Relaxed structures: La3Ir on amorphous ZrO2

The learned potential PET-MAD made the oxide and the electrode by melting and quenching. DFT then relaxed the atoms toward forces of 0.1 eV/Å.

A periodic stack of oxide and electrode (Ir10La29O84Zr42), relaxed in r2SCAN:
165
Lattice="10.5 0 0 0 10.5 0 0 0 25.6897" pbc="T T T"
Zr 7.587 2.265 0.166
Zr 5.834 8.712 0.16
O 3.571 8.562 0.343
Zr 3.519 0.266 0.355
Zr 3.272 3.588 0.498
O 0.135 5.478 0.535
O 1.341 2.731 0.962
O 6.792 4.054 1.025
O 5.398 6.886 1.123
Zr 9.69 7.025 1.181
O 1.714 10.438 1.184
O 9.296 3.065 1.286
O 7.547 8.774 1.279
O 5.244 10.317 1.353
O 3.988 2.06 1.659
O 9.98 0.313 1.933
O 3.189 5.128 1.858
O 1.274 7.499 1.93
O 7.331 1.437 2.004
Zr 3.344 7.29 1.951
O 8.543 5.822 2.39
Zr 8.161 10.077 2.618
Zr 0.323 2.196 2.665
Zr 7.879 3.87 2.862
Zr 0.935 9.321 2.871
Zr 5.327 1.236 3.026
O 9.496 8.252 2.975
O 3.046 9.003 3.116
O 1.821 3.153 3.737
O 6.247 2.889 3.806
O 6.454 10.21 3.805
O 9.573 3.276 3.897
O 4.139 6.62 3.908
Zr 3.154 4.784 3.985
O 1.036 0.706 4.059
Zr 8.422 6.787 4.234
O 7.318 5.07 4.445
O 3.966 0.866 4.49
O 8.923 10.284 4.578
O 1.072 8.75 4.917
Zr 3.225 9.374 5.14
O 1.786 5.447 5.181
O 4.058 3.581 5.33
O 7.125 7.907 5.294
Zr 2.395 1.951 5.386
O 9.839 6.138 5.352
Zr 6.339 3.635 5.818
Zr 5.144 7.376 5.788
Zr 7.15 10.069 5.757
Zr 10.446 4.089 5.887
Zr 0.06 10.418 5.918
O 5.128 9.476 6.199
O 6.628 1.49 6.289
O 0.183 2.01 6.338
Zr 0.955 7.111 6.369
O 5.611 5.468 6.462
O 2.332 0.166 6.565
O 8.361 3.902 6.647
O 3.069 7.56 6.571
O 8.742 10.26 7.095
La 3.333 4.812 7.401
O 0.761 5.123 7.471
La 4.7 0.963 7.829
La 8.576 1.966 8.025
La 7.217 5.47 8.389
La 9.462 8.789 8.765
Ir 5.417 3.524 8.9
La 2.75 8.632 8.852
La 0.16 5.774 9.648
La 1.439 1.999 9.829
Ir 9.434 0.393 10.582
Ir 9.854 3.434 10.871
La 6.656 2.337 10.96
La 7.077 9.241 11.088
Ir 3.853 3.032 11.318
La 4.793 5.756 11.297
Ir 2.427 7.164 11.319
La 4.026 0.27 11.887
La 0.521 8.809 12.346
La 1.666 4.544 12.643
La 8.425 5.252 12.842
La 9.056 1.492 13.06
Ir 6.181 0.071 13.671
La 4.128 8.055 14.12
La 5.115 3.194 14.165
La 1.97 1.213 14.406
Ir 6.141 6.084 14.546
La 7.866 8.593 14.612
Ir 10.22 4.04 14.703
Ir 0.146 9.658 15.224
Ir 4.487 0.62 15.646
La 1.135 6.754 16.025
La 9.091 1.34 16.352
La 8.263 5.111 16.625
La 1.434 3.633 16.841
La 4.607 5.927 17.4
La 2.245 10.012 17.374
La 5.66 9.3 17.543
La 5.388 2.173 17.889
La 9.695 8.678 18.009
O 6.378 4.574 18.282
O 9.54 0.539 18.598
O 1.148 7.287 18.821
O 8.899 6.577 19.056
O 7.462 8.955 19.116
O 7.782 2.296 19.226
O 1.242 3.605 19.385
Zr 0.115 5.535 19.386
Zr 10.017 2.477 19.455
O 3.702 5.935 19.502
O 3.658 2.295 19.582
O 5.707 0.39 19.72
Zr 7.841 0.316 19.926
O 1.971 9.655 19.885
Zr 7.088 4.032 20.099
Zr 3.121 4.145 20.284
Zr 2.58 7.609 20.328
Zr 3.719 0.394 20.422
Zr 8.078 7.643 20.618
O 9.509 9.136 20.562
O 9.268 4.199 20.659
O 1.562 5.634 20.99
O 7.239 5.819 21.095
O 9.706 1.312 21.204
O 5.204 4.293 21.222
Zr 0.569 9.99 21.537
O 1.959 1.044 21.614
O 6.426 8.207 21.776
O 7.475 0.314 21.943
O 4.026 9.347 21.889
O 7.375 3.062 22.051
O 4.687 1.406 22.212
O 3.568 6.696 22.179
O 1.565 8.34 22.173
O 2.99 3.682 22.337
Zr 5.559 6.441 22.296
O 8.993 7.04 22.468
Zr 8.631 4.824 22.638
Zr 5.771 10.107 22.745
Zr 5.436 3.119 23.041
Zr 8.721 1.561 23.074
Zr 1.92 5.47 23.082
Zr 2.261 1.986 23.344
O 9.886 9.97 23.301
O 0.002 4.939 23.403
O 6.654 5.101 23.48
Zr 3.122 8.426 23.732
O 0.355 1.891 24.021
Zr 8.78 8.289 24.005
O 6.56 1.768 24.152
O 5.255 7.248 24.179
O 7.095 9.263 24.237
O 2.062 10.299 24.272
O 8.639 3.45 24.362
O 2.202 6.839 24.448
O 4.67 9.92 24.433
O 2.007 3.957 24.578
O 3.638 1.92 24.796
O 4.751 4.279 24.864
O 8.845 0.858 25.178
Zr 0.015 3.787 25.314
O 8.126 6.695 25.268
Zr 0.226 0.058 25.354
Zr 6.265 5.605 25.5
O 10.116 8.612 25.543

A periodic stack of oxide and electrode (Ir10La29O84Zr42), relaxed in r2SCAN:
165
Lattice="10.5 0 0 0 10.5 0 0 0 25.5138" pbc="T T T"
Zr 6.65 6.559 0.06
Zr 1.549 5.826 0.16
O 0.769 0.99 0.272
Zr 7.839 3.07 0.334
O 8.667 1.171 0.521
Zr 2.126 2.477 0.61
O 5.978 1.842 0.824
O 4.908 7.347 0.76
O 6.398 4.587 0.966
O 2.35 7.704 1.199
O 6.826 9.447 1.293
O 8.08 6.861 1.401
O 2.306 4.355 1.548
O 0.174 6.346 1.588
O 9.518 9.297 1.593
Zr 4.777 3.728 1.752
Zr 5.258 0.209 1.894
O 3.605 1.689 1.935
Zr 10.097 0.826 2.064
O 8.723 3.522 2.202
O 1.086 2.141 2.539
Zr 0.623 8.116 2.561
Zr 9.055 5.531 2.668
Zr 4.103 7.44 2.717
O 4.177 5.38 2.918
Zr 7.682 8.675 3.017
O 3.867 9.563 3.005
O 1.059 10.071 3.053
O 6.223 7.282 3.191
O 5.909 2.914 3.27
O 8.738 0.956 3.492
O 6.322 10.273 3.6
Zr 2.418 1.014 3.71
Zr 2.159 4.894 3.721
O 2.151 7.112 3.704
O 9.405 7.562 3.672
O 0.178 4.941 3.834
Zr 8 2.724 4.094
O 3.068 3.144 4.162
O 7.842 5.002 4.274
O 4.465 7.612 4.918
O 4.126 0.913 4.962
Zr 4.934 2.919 5.106
Zr 6.38 6.381 5.167
O 7.186 8.522 5.188
Zr 5.209 9.586 5.194
O 9.554 2.852 5.391
O 1.475 1.085 5.564
O 6.788 2.288 5.668
O 5.188 4.845 5.756
O 2.136 5.398 5.789
Zr 2.397 7.593 5.841
La 10.046 5.026 6.17
O 0.417 7.845 6.303
Zr 8.93 8.409 6.372
O 8.092 6.413 6.491
O 3.184 9.337 6.513
Zr 10.237 1.427 6.686
O 5.659 10.34 6.985
O 9.051 10.323 7.027
Zr 3.031 0.878 7.064
O 4.272 2.566 7.085
La 3.497 4.774 7.62
La 6.665 1.812 7.996
Ir 9.275 3.43 8.681
La 7.461 6.049 8.735
La 5.035 8.899 8.724
La 1.228 8.836 9.044
La 8.629 9.597 9.584
Ir 3.123 0.165 9.767
La 0.994 2.024 9.835
La 0.193 5.583 10.079
Ir 6.446 0.457 10.779
La 3.647 6.436 10.986
La 4.256 2.4 11.22
La 8.184 2.584 11.358
Ir 9.348 7.602 11.525
Ir 2.153 4.27 11.552
La 6.927 5.902 12.316
La 4.296 9.609 12.395
La 1.059 9.039 12.946
La 7.856 9.492 13.059
La 1.018 2.28 13.56
La 10.147 5.823 13.707
Ir 5.734 7.66 14.04
Ir 8.041 3.933 14.136
La 3.444 5.688 14.234
Ir 3.072 0.811 14.498
La 5.607 2.391 14.674
Ir 1.331 7.245 15.403
La 4.67 9.563 15.851
La 6.665 5.848 16.093
La 8.74 2.413 16.41
La 7.955 9.265 16.534
Ir 4.267 4.155 16.627
La 0.985 9.788 16.639
La 1.408 4.049 16.712
La 3.134 1.529 17.734
La 10.121 6.738 17.839
La 3.223 6.846 17.829
O 8.2 0.51 18.191
Zr 6.322 1.369 18.515
O 7.268 3.281 18.546
O 5.747 6.576 18.48
O 1.361 8.128 18.597
O 1.504 2.74 19.038
Zr 5.358 4.526 18.962
O 7.832 8.399 19.088
O 0.42 0.038 19.316
Zr 5.657 8.556 19.253
O 8.915 5.555 19.425
O 4.748 2.574 19.505
Zr 8.971 10.056 19.862
O 5.703 0.02 19.975
O 2.886 0.495 20.148
Zr 1.863 4.411 20.135
O 3.703 5.41 20.064
Zr 8.485 3.671 20.209
O 3.792 8.138 20.211
Zr 1.9 9.18 20.22
O 9.202 1.609 20.527
Zr 0.807 1.632 20.749
O 6.831 5.009 20.744
Zr 8.148 6.904 20.686
O 9.782 8.326 20.85
O 0.063 3.783 20.989
Zr 4.446 1.392 21.121
O 6.371 7.786 21.232
O 6.782 2.294 21.271
O 2.529 2.686 21.548
O 1.781 7.737 21.748
O 7.904 10.124 21.685
O 1.03 10.325 21.839
Zr 3.573 6.744 21.857
O 1.937 5.171 22.134
O 8.474 3.719 22.323
O 9.312 6.293 22.253
Zr 8.177 1.502 22.557
Zr 6.348 4.156 22.607
O 4.519 5.13 22.634
O 4.89 0.149 22.708
O 4.745 2.688 22.779
Zr 0.085 7.933 22.838
Zr 6.292 9.153 22.773
O 10.261 1.808 22.965
Zr 10.162 4.558 23.165
O 4.537 8.051 23.191
Zr 3.057 3.807 23.267
Zr 1.039 0.394 23.852
O 7.07 0.235 24.026
O 6.914 2.638 24.018
O 6.872 5.477 23.959
O 9.769 9.496 23.957
O 1.79 9.009 24.142
O 2.737 1.557 24.18
O 0.254 6.384 24.197
Zr 5.077 1.428 24.436
O 2.991 6.363 24.431
O 7.226 8.185 24.35
O 1.412 3.939 24.583
O 9.241 4.042 24.892
Zr 3.491 8.321 24.96
O 4.048 3.305 25.298
Zr 8.287 9.71 25.361
O 4.479 10.16 25.509

A periodic stack of oxide and electrode (Ir10La29O84Zr42), relaxed in r2SCAN:
165
Lattice="10.5 0 0 0 10.5 0 0 0 25.7565" pbc="T T T"
O 4.521 2.381 0.046
Zr 8.743 8.982 0.315
Zr 7.021 5.585 0.424
Zr 3.494 7.287 0.362
O 2.554 0.382 0.598
O 4.757 8.939 0.575
Zr 9.854 3.855 0.749
O 8.522 2.182 0.78
O 5.047 6.091 0.807
O 1.154 2.603 0.86
O 1.774 8.24 0.984
Zr 6.444 2.112 1.159
O 7.231 7.683 1.158
O 10.425 10.388 1.198
O 0.862 4.912 1.595
O 9.706 7.701 1.553
O 6.235 4.011 1.653
O 5.206 0.654 1.792
O 7.812 10.114 1.822
O 8.566 5.119 1.91
O 3.34 3.939 1.975
Zr 1.815 9.905 2.223
Zr 0.873 6.77 2.256
Zr 5.937 9.298 2.291
O 3.13 6.739 2.509
Zr 9.305 1.089 2.579
O 9.835 3.065 2.842
Zr 4.873 5.364 2.762
Zr 1.698 3.182 2.953
Zr 8.129 6.94 2.973
O 7.37 1.897 3.177
O 3.619 9.555 3.284
O 1.039 1.039 3.358
Zr 7.707 3.944 3.481
O 5.854 7.59 3.537
O 10.082 6.441 3.743
O 1.278 8.408 3.718
O 5.709 3.945 4.035
O 3.288 2.398 4.247
O 1.498 4.612 4.293
O 6.079 10.205 4.274
O 9.195 0.595 4.53
Zr 3.253 7.573 4.469
O 7.779 5.64 4.599
O 8.394 8.301 4.591
Zr 4.079 0.605 4.703
O 4.072 5.725 4.747
Zr 10.289 7.721 5.288
Zr 7.384 1.186 5.423
O 8.012 3.186 5.544
Zr 6.522 8.391 5.509
Zr 4.463 3.787 5.603
Zr 0.471 0.891 5.651
O 2.491 0.219 5.842
O 5.31 1.748 5.906
O 1.806 7.033 5.883
O 4.403 8.547 5.891
O 0.489 2.862 6.25
Zr 1.109 4.814 6.202
O 0.098 9.462 6.333
O 9.864 6.088 6.538
Zr 7.729 4.983 6.575
O 7.125 9.976 6.656
O 2.918 4.215 6.948
O 5.78 4.505 6.932
O 7.002 6.972 6.886
La 2.299 8.981 7.491
La 9.047 10.123 8.292
La 9.685 2.544 8.353
La 5.337 6.361 8.564
La 5.569 10.418 8.601
La 9.275 6.945 8.882
La 2.914 3.183 9.094
Ir 8.267 4.697 9.476
Ir 3.72 8.819 9.921
La 6.651 2.7 10.146
Ir 6.61 8.53 10.316
La 2.438 6.673 10.925
La 1.384 0.081 10.961
Ir 4.338 4.537 11.026
Ir 9.255 1.591 11.462
La 0.092 3.992 11.59
La 6.655 6.013 11.742
La 8.578 9.505 11.959
La 4.586 9.677 12.555
La 3.342 2.526 13.004
La 6.972 2.636 13.723
La 1.138 8.15 13.883
Ir 2.338 0.158 14.168
La 10.3 1.308 14.237
La 3.932 5.667 14.333
La 6.809 8.191 14.539
Ir 1.192 4.183 14.624
La 9.38 5.535 14.652
Ir 6.647 5.338 15.021
Ir 5.254 1.092 15.159
Ir 9.298 8.719 15.427
La 2.385 2.206 16.576
La 4.265 9.444 16.567
La 7.849 0.206 17.11
La 5.677 3.335 17.06
La 0.833 9.47 17.161
La 1.594 5.803 17.337
La 7.591 6.948 17.621
La 9.363 3.367 17.69
O 7.535 5.007 18.899
O 3.045 2.317 18.974
O 1.727 7.636 19.036
O 4.206 9.093 19.004
O 10.235 9.663 19.154
O 3.416 5.371 19.419
O 5.71 7.117 19.504
Zr 3.463 0.463 19.6
O 5.686 3.168 19.639
O 0.231 4.732 19.55
O 7.767 0.222 19.745
Zr 1.971 3.75 19.867
O 8.671 2.743 20.037
Zr 5.647 5.161 20.048
Zr 3.531 7.383 20.086
Zr 6.179 9.181 20.093
Zr 0.135 7.995 20.287
Zr 9.782 0.788 20.362
O 5.314 0.543 20.465
Zr 8.908 5.003 20.492
Zr 6.885 1.924 20.707
O 2.326 10.166 20.979
O 0.719 2.2 21.058
O 7.037 5.052 21.509
O 9.609 6.735 21.588
O 4.585 8.505 21.553
O 10.169 9.517 21.611
O 2.236 4.259 21.811
O 4.596 5.753 21.846
O 2.129 7.403 21.766
O 7.151 8.682 21.887
O 8.455 0.96 22.269
O 9.386 4.223 22.442
O 6.528 2.603 22.616
Zr 2.779 9.248 22.69
Zr 0.691 3.279 22.797
Zr 8.742 9.461 22.998
Zr 5.958 4.505 23.229
Zr 2.903 5.762 23.162
Zr 5.761 8.181 23.38
Zr 9.648 6.064 23.538
O 0.916 5.278 23.66
O 4.474 9.991 23.682
O 4.104 4.26 23.93
O 1.515 10.132 23.923
O 3.707 7.568 23.993
Zr 7.954 1.975 24.13
O 6.497 6.333 24.107
O 1.994 2.419 24.188
O 9.588 7.997 24.245
O 9.977 2.638 24.489
O 7.198 9.004 24.469
O 9.24 0.151 24.664
O 6.985 3.746 24.882
O 6.53 0.989 25.148
Zr 0.741 0.953 25.197
O 9.02 5.33 25.289
O 2.64 5.635 25.354
Zr 4.444 0.358 25.507
Zr 2.972 3.601 25.689
